Relaxed point defects in Ba2HfO4 (I4/mmm)

Each is one defect in a periodic cell, named by the atoms that it adds and removes. Nearby atoms may have rearranged, and its site needn't be the most stable one. Unless it was free, the lattice is the bulk crystal's, which may come from another functional.

One O vacancy (Ba18Hf9O35, charge +2), loosely relaxed in r2SCAN:
62
Lattice="-6.2493 -6.2493 -6.7413 -6.2493 6.2493 -6.7413 6.2493 -6.2493 -6.7413" pbc="T T T"
O -8.299 -4.197 -15.587
O -4.192 -4.199 -15.588
Ba -2.125 -10.364 -15.491
Ba -2.072 -6.256 -15.481
Ba -6.246 -2.089 -15.48
Ba -2.118 -2.137 -15.486
O -2.084 -8.335 -13.501
Hf 0.003 -8.336 -13.476
O -4.193 -6.253 -13.487
O -6.246 -4.2 -13.484
Hf -4.165 -4.172 -13.495
O -2.083 -4.171 -13.502
Hf 0.004 -4.169 -13.476
O -8.335 -2.09 -13.503
O -4.157 -2.089 -13.502
Hf -8.333 -0.004 -13.475
Hf -4.158 -0.003 -13.477
O 0.002 -10.48 -13.342
O 0.005 -2.025 -13.345
O -10.486 -0.004 -13.29
O -2.007 -0.003 -13.29
Ba -2.083 -6.253 -11.491
Ba -2.167 -2.177 -11.511
Ba -6.251 -2.079 -11.493
O 0.005 -8.302 -11.397
O 0.001 -4.197 -11.397
O -4.128 -4.132 -11.405
O -8.289 -0.001 -11.394
O -4.208 -0.001 -11.396
O -2.201 -6.254 -8.806
O 2.211 -6.255 -8.807
O -6.244 -2.191 -8.813
O -2.047 -2.061 -8.848
O 2.05 -2.054 -8.848
O -6.245 2.178 -8.814
Ba 0.007 -4.171 -8.739
Ba -4.122 -4.123 -8.744
Ba -4.167 -0.004 -8.74
Ba 0.001 0 -8.661
Ba -4.123 4.115 -8.747
O 0.003 -6.253 -6.788
O -2.084 -4.167 -6.761
O 2.093 -4.167 -6.761
O -4.159 -2.087 -6.761
Hf -2.077 -2.084 -6.754
Hf 2.084 -2.084 -6.754
O -6.245 -0.003 -6.784
O -4.159 2.079 -6.761
Hf -2.077 2.077 -6.752
O 0.003 -2.056 -6.746
O -2.05 -0.003 -6.744
Ba 0.005 -4.176 -4.752
Ba -4.073 -4.078 -4.769
Ba 4.078 -4.077 -4.766
Ba -4.16 -0.001 -4.75
Ba 0.005 -0.004 -4.783
Ba -4.067 4.068 -4.766
O -2.116 -2.119 -4.664
O 2.119 -2.119 -4.665
O -2.114 2.113 -4.663
O -0.002 -0.001 -2.143
Hf 0.003 -0.003 -0.227

One O vacancy (Ba18Hf9O35, charge +1, atomic moments summing to 0.3 μB), relaxed in r2SCAN:
62
Lattice="-6.2493 -6.2493 -6.7413 -6.2493 6.2493 -6.7413 6.2493 -6.2493 -6.7413" pbc="T T T"
O -4.17 -4.177 -15.577
Ba -2.115 -10.378 -15.483
Ba -2.081 -6.253 -15.474
Ba -6.246 -2.095 -15.474
Ba -2.115 -2.126 -15.483
O -2.081 -8.336 -13.488
O -4.172 -6.252 -13.478
O -6.246 -4.179 -13.478
Hf -4.163 -4.169 -13.485
O -2.081 -4.17 -13.49
O -8.331 -2.087 -13.491
O -4.161 -2.087 -13.492
Hf -8.33 -0.003 -13.484
O 0.003 -10.452 -13.418
O 0.003 -2.053 -13.421
O -10.45 -0.003 -13.384
O -2.042 -0.003 -13.383
Ba -2.075 -6.252 -11.492
Ba -10.357 -2.138 -11.509
Ba -6.246 -2.075 -11.493
Ba -2.135 -2.139 -11.509
O 0.004 -8.313 -11.395
O -4.148 -4.152 -11.397
O 0.003 -4.189 -11.396
O -8.299 -0.002 -11.396
O -4.194 -0.002 -11.396
O -2.154 -6.254 -8.82
O 2.16 -6.253 -8.821
O -6.247 -2.147 -8.822
O -2.071 -2.082 -8.836
O 2.078 -2.08 -8.836
O -6.245 2.137 -8.823
O -2.072 2.073 -8.835
Ba 0.004 -4.161 -8.733
Ba -4.128 -4.129 -8.741
Ba -4.161 -0.004 -8.733
Ba -4.128 4.123 -8.741
Ba 0.003 -0.003 -8.641
O 0.003 -6.252 -6.78
O -2.082 -4.169 -6.75
O 2.089 -4.169 -6.75
O -6.246 -0.003 -6.777
Hf 2.087 -6.252 -6.743
Hf -6.246 -2.085 -6.738
O -4.162 -2.086 -6.749
Hf -2.08 -2.086 -6.744
O 0.003 -2.077 -6.738
Hf 2.086 -2.086 -6.744
O -2.071 -0.003 -6.737
Hf -6.246 2.078 -6.739
O -4.162 2.079 -6.747
Hf -2.08 2.08 -6.743
Ba 0.004 -4.181 -4.751
Ba -4.107 -4.117 -4.768
Ba 4.114 -4.117 -4.768
Ba -4.167 -0.003 -4.751
Ba 0.004 -0.004 -4.779
O -2.095 -2.101 -4.656
O 2.101 -2.101 -4.656
O -2.096 2.096 -4.655
O 0.003 -0.003 -2.118
Hf 0.003 -0.003 -0.167

One Hf vacancy (Ba18Hf8O36, charge -4), loosely relaxed in r2SCAN:
62
Lattice="-6.2493 -6.2493 -6.7413 -6.2493 6.2493 -6.7413 6.2493 -6.2493 -6.7413" pbc="T T T"
O -4.196 -4.192 -15.565
Ba -2.106 -6.251 -15.48
Ba -6.249 -2.103 -15.482
Ba -1.894 -10.597 -15.381
Ba -10.602 -1.894 -15.381
Ba -1.899 -1.902 -15.382
O -2.086 -8.296 -13.484
O -4.124 -6.25 -13.483
O -2.086 -4.203 -13.482
O -6.25 -4.125 -13.483
Hf -4.138 -4.137 -13.482
O -8.304 -2.086 -13.485
O -4.195 -2.086 -13.481
O -6.251 -0.001 -13.48
Hf -4.176 -0.001 -13.481
Ba -1.897 -10.599 -11.583
Ba -10.594 -1.893 -11.582
Ba -1.897 -1.899 -11.584
Ba -2.102 -6.25 -11.486
Ba -6.251 -2.105 -11.484
O 0.002 -8.278 -11.372
O -8.306 -4.19 -11.399
O -4.198 -4.195 -11.399
O 0.002 -4.217 -11.373
O -8.275 0 -11.373
O -4.221 0.002 -11.37
O -0.004 0 -10.993
O 2.029 -6.251 -8.851
O -2.025 -6.248 -8.853
O -6.244 -2.032 -8.852
O -6.251 2.03 -8.852
O -2.054 -2.057 -8.824
O 2.053 -2.06 -8.826
O -2.055 2.055 -8.826
Ba -0.003 -4.147 -8.74
Ba -4.144 0 -8.734
Ba -4.352 -4.354 -8.639
Ba 0.001 -0.001 -8.57
O -4.035 -6.25 -6.744
O 4.032 -6.25 -6.742
Hf -2.077 -6.249 -6.742
O -2.055 -4.163 -6.739
O 2.056 -4.165 -6.743
O -6.249 -4.034 -6.74
Hf -6.249 -2.076 -6.741
Hf -2.111 -2.113 -6.741
O 0.001 -2.126 -6.742
Hf 2.112 -2.114 -6.742
O -4.163 -2.048 -6.74
O -6.251 -0.001 -6.743
O -2.125 0 -6.741
O -4.164 2.048 -6.742
Hf -6.25 2.075 -6.742
Hf -2.112 2.113 -6.742
O -6.249 4.033 -6.741
Ba 0 -0.002 -4.916
Ba -4.353 -4.361 -4.843
Ba 0.002 -4.144 -4.743
O -2.053 -2.054 -4.657
O 2.055 -2.057 -4.658
Ba -4.146 0 -4.748
O -0.005 -0.001 -2.492

One Hf vacancy (Ba18Hf8O36, charge -3, atomic moments summing to 0.9 μB), loosely relaxed in r2SCAN:
62
Lattice="-6.2493 -6.2493 -6.7413 -6.2493 6.2493 -6.7413 6.2493 -6.2493 -6.7413" pbc="T T T"
O -6.245 -6.247 -17.774
O -8.299 -4.198 -15.571
O -4.201 -4.201 -15.571
Ba -2.102 -6.25 -15.477
Ba -6.249 -2.103 -15.48
Ba -1.938 -1.936 -15.378
O -0.001 -10.295 -13.478
O -2.09 -8.3 -13.484
O -4.145 -6.25 -13.484
O -2.091 -4.2 -13.483
O -6.25 -4.148 -13.483
Hf -4.144 -4.143 -13.483
O 0 -2.205 -13.478
O -8.307 -2.091 -13.484
O -4.192 -2.091 -13.481
O -10.294 -0.001 -13.478
Hf -4.176 -0.001 -13.482
O -2.205 -0.001 -13.478
Ba -1.944 -1.946 -11.587
Ba -2.105 -6.25 -11.488
Ba -6.25 -2.101 -11.485
O -0.002 -8.29 -11.375
O -8.297 -4.195 -11.396
O -4.202 -4.196 -11.396
O -0.001 -4.208 -11.375
O -8.295 0 -11.375
O -4.207 0.001 -11.375
O 2.044 -6.252 -8.848
O -2.043 -6.249 -8.849
O -6.247 -2.05 -8.848
O -2.047 -2.053 -8.829
O 2.047 -2.051 -8.831
O -6.251 2.047 -8.848
Ba 0 -4.148 -8.739
Ba -4.146 -0.001 -8.736
Ba -4.312 -4.313 -8.634
Ba 4.311 -4.314 -8.636
Ba -0.002 0 -8.593
Ba -4.313 4.313 -8.635
O 0 -6.25 -6.742
Hf -2.074 -6.249 -6.741
O -2.057 -4.159 -6.741
O 2.057 -4.16 -6.742
Hf -6.249 -2.075 -6.741
Hf -2.105 -2.107 -6.742
O 0 -2.103 -6.742
Hf 2.106 -2.108 -6.744
O -4.159 -2.049 -6.741
O -6.25 0 -6.743
O -2.104 0 -6.742
O -4.159 2.048 -6.742
Hf -6.249 2.074 -6.741
Hf -2.106 2.107 -6.743
Ba 0 -0.002 -4.891
Ba -4.303 -4.3 -4.849
Ba 4.303 -4.303 -4.845
Ba -4.302 4.298 -4.847
Ba 0.001 -4.149 -4.743
O -2.048 -2.051 -4.655
O 2.051 -2.055 -4.655
Ba -4.144 0 -4.746
O -0.001 -0.001 -2.456

One interstitial O atom (Ba18Hf9O37, charge -1, atomic moments summing to 0.8 μB), loosely relaxed in r2SCAN:
64
Lattice="-6.2493 -6.2493 -6.7413 -6.2493 6.2493 -6.7413 6.2493 -6.2493 -6.7413" pbc="T T T"
O -6.229 -6.253 -18.13
O -4.146 -8.325 -15.574
O -8.333 -4.162 -15.6
O -4.097 -4.153 -15.585
Ba -6.254 -6.237 -15.48
Ba -2.086 -6.235 -15.47
Ba -10.42 -2.074 -15.469
Ba -6.249 -2.085 -15.468
Ba -2.081 -2.092 -15.457
O -6.267 -4.166 -13.61
O -0.034 -10.421 -13.452
O -2.083 -8.368 -13.517
O -4.164 -6.253 -13.487
Hf -8.332 -4.156 -13.503
Hf -4.185 -4.167 -13.483
O -8.334 -2.067 -13.463
O -4.159 -2.085 -13.492
Hf -4.154 -0.014 -13.462
O -2.083 0 -13.469
Hf -0.012 -0.014 -13.464
O -2.082 -4.183 -13.376
Ba -2.086 -6.346 -11.511
O -4.483 -4.117 -11.463
O 0.319 -4.118 -11.463
Ba -10.401 -2.082 -11.504
Ba -6.265 -2.085 -11.506
O 0.014 -8.336 -11.399
O -8.332 -4.116 -11.403
Ba -2.083 -2.172 -11.41
O -4.188 -0.001 -11.386
O -8.331 0.06 -11.404
O -2.084 -4.398 -9.956
O -2.076 -6.453 -8.824
O 2.107 -6.255 -8.825
Ba -4.261 -4.182 -8.753
Ba 0.092 -4.176 -8.751
O -6.268 -2.075 -8.835
O -2.08 -1.763 -8.787
O -6.313 2.092 -8.845
Ba 4.165 -4.176 -8.726
Ba -4.159 0.006 -8.736
O -4.148 2.086 -6.875
O -2.084 -4.153 -6.805
Hf -2.082 -2.067 -6.761
O -6.257 4.164 -6.751
O -4.169 -6.233 -6.746
Hf -2.084 -6.232 -6.727
O 0.003 -6.234 -6.745
O 2.117 -4.172 -6.712
Hf -6.251 -2.09 -6.749
O -4.17 -2.094 -6.749
O 0.004 -2.091 -6.749
Hf 2.084 -2.09 -6.748
O -6.251 -0.003 -6.747
Hf -6.231 2.083 -6.741
O -2.083 0.029 -6.642
Ba 4.167 -4.184 -4.752
Ba -4.161 -4.149 -4.764
Ba -0.006 -4.143 -4.769
Ba -4.156 0.01 -4.762
Ba -0.007 0.006 -4.76
O -2.086 -2.103 -4.653
O 2.073 -2.09 -4.656
O -0.027 -0.003 -2.085

One interstitial Ba atom (Ba19Hf9O36, charge +2), loosely relaxed in r2SCAN:
64
Lattice="-6.2493 -6.2493 -6.7413 -6.2493 6.2493 -6.7413 6.2493 -6.2493 -6.7413" pbc="T T T"
O -6.241 -6.201 -18.145
O -4.116 -8.326 -15.567
Ba -6.226 -6.208 -15.454
Ba -2.084 -6.235 -15.498
O -4.026 -4.167 -15.475
Ba -6.225 -2.127 -15.453
Ba -2.083 -2.1 -15.499
O -2.083 -8.397 -13.521
O -6.235 -4.167 -13.491
O -8.332 -2.071 -13.479
Hf -4.179 -0.015 -13.485
O -0.055 -10.417 -13.448
O -4.141 -6.259 -13.437
O -0.025 -6.259 -13.436
Hf -4.139 -4.168 -13.396
Hf -0.027 -4.167 -13.398
O -4.139 -2.076 -13.436
O -0.026 -2.076 -13.437
O -2.083 -4.169 -13.079
Ba -2.084 -6.756 -11.597
Ba -2.082 -1.575 -11.598
Ba -10.371 -2.066 -11.517
Ba -6.292 -2.066 -11.518
O -8.331 0.13 -11.491
O 0.008 -8.383 -11.403
O -4.174 0.049 -11.404
O -4.359 -4.167 -11.293
O 0.195 -4.164 -11.296
Ba -2.08 -4.168 -10.119
O -2.085 -6.437 -8.932
O -2.082 -1.897 -8.933
O 2.133 -6.259 -8.826
O -6.301 -2.076 -8.825
O -2.082 2.082 -8.83
Ba 4.166 -4.167 -8.732
Ba -4.189 0.041 -8.713
O -6.391 2.08 -8.735
Ba -4.189 4.122 -8.712
Ba -4.673 -4.168 -8.63
Ba 0.505 -4.167 -8.632
O -2.083 -4.167 -7.112
O -4.175 -6.221 -6.794
Hf -2.083 -6.227 -6.833
O 0.009 -6.221 -6.795
O 4.167 -6.187 -6.781
O -4.175 -2.113 -6.795
Hf -2.083 -2.106 -6.834
O 0.009 -2.113 -6.795
O -4.181 2.082 -6.751
O 2.138 -4.168 -6.707
Hf -6.236 -2.071 -6.743
Hf 2.07 -2.071 -6.744
O -2.083 -0.013 -6.738
Hf -2.083 2.083 -6.746
Hf -6.236 6.235 -6.744
Ba 4.167 -4.169 -4.754
O -2.082 -2.212 -4.75
Ba -4.121 -0.019 -4.776
Ba -0.042 -0.019 -4.777
Ba -4.142 -4.166 -4.738
Ba -0.023 -4.166 -4.739
O 2.076 -2.133 -4.662
O -2.083 2.083 -4.66
O -0.05 -0.009 -2.085

One interstitial Ba atom (Ba19Hf9O36, charge +1, atomic moments summing to 0.6 μB), loosely relaxed in r2SCAN:
64
Lattice="-6.2493 -6.2493 -6.7413 -6.2493 6.2493 -6.7413 6.2493 -6.2493 -6.7413" pbc="T T T"
O -6.228 -6.183 -18.142
O -4.094 -8.312 -15.57
Ba -6.234 -6.223 -15.454
Ba -2.082 -6.231 -15.496
O -4.009 -4.166 -15.488
Ba -6.233 -2.114 -15.453
Ba -2.081 -2.105 -15.495
O -0.061 -10.416 -13.458
O -2.082 -8.4 -13.509
O -6.244 -4.168 -13.533
Hf -4.174 -0.01 -13.485
O -4.141 -6.261 -13.445
O -0.025 -6.262 -13.442
Hf -4.145 -4.167 -13.398
Hf -0.022 -4.168 -13.396
O -8.333 -2.078 -13.438
O -4.143 -2.074 -13.44
O -0.024 -2.074 -13.44
O -2.084 -4.167 -13.055
Ba -2.085 -6.745 -11.576
Ba -2.083 -1.579 -11.578
Ba -10.388 -2.074 -11.516
Ba -6.279 -2.07 -11.517
O -8.331 0.155 -11.483
O 0.018 -8.398 -11.401
O -4.186 0.068 -11.401
O -4.459 -4.172 -11.349
O 0.285 -4.173 -11.345
Ba -2.094 -4.166 -10.118
O -2.083 -6.535 -8.883
O -2.085 -1.795 -8.881
O 2.155 -6.273 -8.828
O -6.32 -2.067 -8.829
O -2.082 2.081 -8.834
Ba -4.666 -4.169 -8.651
Ba 4.163 -4.166 -8.734
Ba -4.183 0.028 -8.712
O -6.407 2.081 -8.745
Ba -4.182 4.136 -8.711
Ba 0.515 -4.167 -8.645
O -2.081 -4.167 -7.151
O -4.176 -6.227 -6.79
Hf -2.082 -6.233 -6.834
O 0.012 -6.227 -6.791
O 4.167 -6.181 -6.77
O -4.177 -2.108 -6.791
Hf -2.083 -2.102 -6.833
O 0.011 -2.108 -6.79
O -4.174 2.082 -6.791
O 2.149 -4.167 -6.712
Hf -6.239 -2.075 -6.744
Hf 2.074 -2.075 -6.745
O -2.083 -0.006 -6.695
Hf -2.084 2.082 -6.744
Hf -6.239 6.238 -6.744
Ba 4.168 -4.167 -4.751
Ba -4.137 -0.014 -4.775
Ba -0.03 -0.016 -4.777
Ba -4.143 -4.167 -4.74
Ba -0.022 -4.166 -4.74
O -2.083 -2.238 -4.74
O 2.066 -2.147 -4.66
O -2.083 2.084 -4.654
O -0.067 -0.021 -2.087

One interstitial Hf atom (Ba18Hf10O36, charge +4), loosely relaxed in r2SCAN:
64
Lattice="-6.2493 -6.2493 -6.7413 -6.2493 6.2493 -6.7413 6.2493 -6.2493 -6.7413" pbc="T T T"
O -6.246 -6.239 -18.149
O -4.146 -8.337 -15.563
Ba -2.073 -10.417 -15.479
Ba -2.083 -6.303 -15.506
Ba -6.217 -6.221 -15.467
O -4.245 -4.17 -15.533
Ba -6.213 -2.117 -15.464
Ba -2.084 -2.032 -15.504
O -2.083 -4.171 -13.608
O -8.331 -2.044 -13.607
O -2.083 -8.366 -13.528
Hf -4.176 -8.321 -13.479
Hf -4.122 -4.167 -13.54
Hf -4.175 -0.013 -13.479
O -0.027 -10.417 -13.439
O -4.156 -6.242 -13.443
O -0.011 -6.243 -13.44
O -4.153 -2.092 -13.442
O -0.013 -2.093 -13.441
Hf -8.332 0.046 -13.432
O -6.211 -4.168 -13.346
Ba -2.089 -6.645 -11.67
Ba -2.086 -1.692 -11.663
Ba -10.378 -2.063 -11.507
Ba -6.285 -2.061 -11.504
O 0.001 -8.345 -11.407
O -8.332 -4.165 -11.409
O -8.333 -0.077 -11.438
O -4.17 0.013 -11.405
O -3.699 -4.166 -11.232
O -0.473 -4.169 -11.228
Hf -2.09 -4.162 -10.113
O -2.081 -5.779 -8.995
O -2.083 -2.551 -8.993
O 2.101 -6.245 -8.822
O -6.268 -2.082 -8.824
O -6.17 2.08 -8.789
O -2.082 2.081 -8.812
Ba -4.196 0.026 -8.724
Ba -4.199 4.135 -8.724
Ba -4.576 -4.164 -8.583
Ba 0.405 -4.163 -8.577
O -2.081 -0.04 -6.861
O -4.157 -6.235 -6.807
O -0.008 -6.235 -6.806
O 4.167 -6.217 -6.786
O -4.157 -2.099 -6.803
O -0.008 -2.098 -6.804
Hf -6.293 2.082 -6.795
O 2.111 -4.167 -6.701
Hf -6.238 -2.074 -6.742
Hf -2.082 -2.129 -6.688
Hf -2.084 2.083 -6.746
Hf -6.239 6.238 -6.741
O -2.082 -4.167 -6.604
O -4.205 2.082 -6.606
Ba -4.127 -0.023 -4.765
Ba -0.036 -0.023 -4.761
Ba -4.206 -4.168 -4.718
Ba 0.041 -4.168 -4.718
Ba 4.165 -4.168 -4.746
O 2.079 -2.097 -4.663
O -2.082 -2.007 -4.694
O -0.016 -0.003 -2.082

O in place of one Ba atom (Ba17Hf9O37, charge -2), loosely relaxed in r2SCAN:
63
Lattice="-6.2493 -6.2493 -6.7413 -6.2493 6.2493 -6.7413 6.2493 -6.2493 -6.7413" pbc="T T T"
O -6.205 -6.193 -18.244
O -3.964 -3.98 -15.557
Ba -2.062 -10.396 -15.462
O -3.95 -8.489 -15.539
Ba -2.099 -6.241 -15.456
O -8.502 -3.974 -15.543
Ba -10.394 -2.063 -15.463
Ba -2.074 -2.057 -15.475
Ba -6.232 -2.088 -15.447
Hf -4.158 -8.299 -13.507
O -4.077 -6.236 -13.488
Hf -8.306 -4.155 -13.499
Hf -4.176 -4.17 -13.522
O -6.238 -4.053 -13.476
O -2.044 -8.331 -13.379
O 0.01 -6.228 -13.437
O -2.066 -4.14 -13.407
Hf 0.003 -4.137 -13.441
O -4.138 -2.06 -13.422
O -8.32 -2.041 -13.437
O -6.227 0.02 -13.437
Hf -4.137 0.006 -13.437
Ba -6.235 -6.229 -11.578
Ba -2.098 -6.21 -11.482
Ba -6.253 -2.082 -11.492
Ba -2.014 -2.014 -11.471
Ba -1.997 -10.469 -11.415
O 0.113 -8.351 -11.386
O -4.185 -8.285 -11.39
O -4.195 -4.192 -11.4
O -8.303 -4.078 -11.373
O 0.025 -4.126 -11.358
Ba -10.431 -2.021 -11.426
O -8.369 -0.006 -11.356
O -4.118 0.021 -11.357
O -6.245 -6.232 -8.888
O -2.108 -2.753 -8.904
O 2.083 -6.25 -8.805
O -2.02 -6.236 -8.812
O -6.286 -2.025 -8.823
O -1.899 -1.273 -8.848
O -6.258 2.089 -8.803
Ba -4.25 -4.243 -8.742
Ba 0.123 -4.202 -8.709
Ba -4.2 0.107 -8.705
Hf -6.237 -6.237 -6.755
O -4.149 -6.243 -6.798
O 4.181 -6.236 -6.761
O -6.23 -4.141 -6.786
O -4.128 -2.065 -6.848
Hf -2.036 -2.025 -6.792
O -6.254 4.184 -6.756
Hf -2.071 -6.217 -6.716
O 2.128 -4.168 -6.672
O 0.024 -2.184 -6.739
Hf -6.227 -2.066 -6.738
O -4.175 2.137 -6.678
O -2.083 -4.163 -6.623
O -2.15 0.064 -6.587
Ba 0.01 -4.116 -4.758
Ba -4.133 0.015 -4.755
Ba -4.193 -4.193 -4.709
O -2.062 -2.03 -4.708

O in place of one Ba atom (Ba17Hf9O37, charge -4), loosely relaxed in r2SCAN:
63
Lattice="-6.2493 -6.2493 -6.7413 -6.2493 6.2493 -6.7413 6.2493 -6.2493 -6.7413" pbc="T T T"
O -6.141 -6.144 -18.203
O -3.863 -8.464 -15.544
O -3.958 -4.007 -15.506
O -8.435 -3.786 -15.526
Ba -2.05 -10.435 -15.437
Ba -2.132 -6.205 -15.442
Ba -10.428 -2.052 -15.449
Ba -6.209 -2.115 -15.438
Ba -2.068 -2.056 -15.344
Hf -4.168 -8.316 -13.522
O -4.067 -6.253 -13.481
Hf -8.314 -4.172 -13.513
Hf -4.188 -4.183 -13.467
O -6.247 -4.052 -13.478
O -6.225 -0.032 -13.474
O -0.019 -6.234 -13.436
Hf -0.001 -4.132 -13.389
O 0.022 -2.061 -13.401
Hf -12.462 0.019 -13.444
Hf -4.138 0.004 -13.395
O -2.058 0.06 -13.41
O -2.04 -8.347 -13.307
O -2.07 -4.172 -13.308
O -8.332 -2.057 -13.313
O -4.148 -2.072 -13.348
Ba -2.112 -6.224 -11.461
Ba -6.277 -2.097 -11.484
O 0.213 -8.348 -11.402
O -4.287 -4.274 -11.381
O 0.146 -4.183 -11.353
O -8.319 -4.114 -11.36
Ba -10.393 -2.024 -11.429
O -4.221 0.067 -11.364
Ba -1.987 -1.956 -11.275
O -8.338 0.028 -11.341
Ba -1.936 1.924 -11.308
O -2.011 -3.188 -9.07
O -2.092 -0.685 -9.057
O -2.03 -6.419 -8.806
O 2.141 -6.301 -8.773
Ba -4.233 -4.292 -8.762
O -6.376 -2.028 -8.819
Ba -4.382 0.202 -8.779
O -6.336 2.154 -8.768
Ba 0.171 -4.317 -8.743
Hf -1.998 -1.885 -7.504
O -4.079 -2.022 -7.016
O -0.008 -2.12 -6.925
O -4.14 -6.266 -6.793
O -6.199 -4.132 -6.773
Hf -2.061 -6.218 -6.721
O -2.079 -4.195 -6.653
O 2.1 -4.163 -6.697
Hf -6.221 -2.067 -6.749
O -4.172 2.128 -6.741
O -2.109 0.06 -6.565
Ba -4.029 -4.057 -4.754
Ba -0.139 -3.97 -4.813
Ba -4.01 -0.103 -4.778
Ba -0.089 -0.09 -4.835
O 1.953 -2.03 -4.669
O -2.067 -2.072 -4.396
O -0.019 -0.014 -2.088

O in place of one Ba atom (Ba17Hf9O37, charge -1, atomic moments summing to 0.9 μB), loosely relaxed in r2SCAN:
63
Lattice="-6.2493 -6.2493 -6.7413 -6.2493 6.2493 -6.7413 6.2493 -6.2493 -6.7413" pbc="T T T"
O -6.236 -6.245 -18.244
O -3.99 -3.987 -15.564
Ba -2.064 -10.404 -15.461
O -3.976 -8.504 -15.533
Ba -10.409 -2.06 -15.467
Ba -6.222 -2.098 -15.453
Ba -2.078 -2.064 -15.466
Ba -2.1 -6.238 -15.45
Hf -4.162 -8.303 -13.5
O -4.083 -6.24 -13.473
Hf -8.309 -4.154 -13.502
Hf -4.187 -4.184 -13.539
O -6.242 -4.062 -13.466
Hf 0.004 -4.144 -13.453
O -4.148 -2.06 -13.455
Hf -8.324 0.022 -13.455
Hf -4.149 0.01 -13.451
O -2.041 -8.324 -13.407
O 0.022 -6.232 -13.439
O -2.067 -4.146 -13.445
O -8.319 -2.047 -13.432
O -6.233 0.019 -13.445
Ba -6.211 -6.191 -11.561
Ba -2.057 -2.036 -11.582
Ba -2.09 -6.215 -11.483
Ba -6.233 -2.086 -11.481
Ba -2.009 -10.477 -11.421
O -4.174 -8.295 -11.385
O 0.122 -8.339 -11.387
O -4.166 -4.154 -11.399
O -8.305 -4.148 -11.375
O -0.01 -4.122 -11.361
Ba -10.472 -2.021 -11.417
O -8.351 0.034 -11.36
O -4.128 -0.013 -11.361
O -2.078 -2.538 -8.95
O -6.217 -6.214 -8.882
O -1.728 -1.21 -8.875
O -2.046 -6.205 -8.809
O 2.062 -6.219 -8.812
O -6.256 -2.042 -8.82
O -6.225 2.062 -8.814
O -2.263 2.254 -8.793
Ba -4.229 -4.236 -8.726
Ba 0.11 -4.207 -8.689
Ba -4.212 0.107 -8.697
O -4.103 -2.065 -6.874
Hf -6.237 -6.239 -6.76
O -4.154 -6.246 -6.769
O 4.176 -6.239 -6.78
O -6.222 -4.148 -6.763
O -6.261 4.179 -6.782
O 2.117 -4.173 -6.666
O -2.085 -4.144 -6.67
O 0.008 -2.176 -6.712
Hf -6.23 -2.069 -6.735
O -4.18 2.132 -6.672
Hf -2.033 -2.042 -6.628
O -2.17 0.033 -6.609
Ba -4.218 -4.224 -4.692
Ba 0.038 -4.163 -4.742
Ba -4.156 0.049 -4.738
O -2.075 -2.059 -4.649

O in place of one Ba atom (Ba17Hf9O37, charge -3, atomic moments summing to 0.9 μB), relaxed in r2SCAN:
63
Lattice="-6.2493 -6.2493 -6.7413 -6.2493 6.2493 -6.7413 6.2493 -6.2493 -6.7413" pbc="T T T"
O -6.198 -6.181 -18.231
Ba -2.06 -10.418 -15.453
O -3.905 -8.476 -15.543
Ba -2.118 -6.219 -15.451
O -3.951 -3.986 -15.545
O -8.475 -3.897 -15.537
Ba -10.404 -2.054 -15.455
Ba -2.068 -2.057 -15.463
Ba -6.237 -2.104 -15.442
Hf -4.157 -8.308 -13.514
O -4.07 -6.242 -13.487
Hf -8.31 -4.161 -13.5
Hf -4.177 -4.169 -13.503
O -6.243 -4.055 -13.479
O 0.008 -2.062 -13.468
O -0.007 -6.227 -13.431
O -2.07 -4.144 -13.363
Hf -0.007 -4.129 -13.427
O -4.147 -2.066 -13.398
O -8.329 -2.044 -13.386
O -6.223 0.001 -13.445
Hf -4.131 -0.002 -13.42
O -2.043 -8.336 -13.347
Ba -2.111 -6.213 -11.473
Ba -6.264 -2.093 -11.492
Ba -1.979 -10.493 -11.391
O -4.216 -8.273 -11.392
O 0.133 -8.349 -11.383
O -4.239 -4.225 -11.399
O -8.315 -4.076 -11.365
O 0.076 -4.133 -11.361
Ba -10.411 -2.022 -11.434
O -4.132 0.029 -11.354
Ba -1.981 -1.987 -11.341
O -8.356 0.005 -11.35
O -2.077 -3.002 -8.925
O -2.018 -6.332 -8.81
O 2.12 -6.282 -8.797
Ba -4.255 -4.245 -8.761
O -6.32 -2.016 -8.82
O -1.947 -0.933 -8.845
O -6.3 2.12 -8.799
Ba 0.137 -4.243 -8.727
Ba -4.281 0.134 -8.731
Hf -2.02 -2.005 -7.055
O -4.13 -2.053 -6.878
O -4.147 -6.24 -6.798
O -6.231 -4.139 -6.785
O 0.031 -2.17 -6.789
Hf -6.231 -6.237 -6.738
Hf -2.066 -6.216 -6.72
O 4.186 -6.227 -6.731
O 2.126 -4.169 -6.681
Hf -6.229 -2.067 -6.737
O -4.177 2.127 -6.711
O -2.071 -4.178 -6.625
O -2.146 0.07 -6.563
Ba -0.032 -0.031 -4.854
Ba -0.046 -4.064 -4.789
Ba -4.085 -0.046 -4.768
Ba -4.117 -4.123 -4.743
O -2.055 -2.055 -4.7
O -0.022 -0.014 -2.132
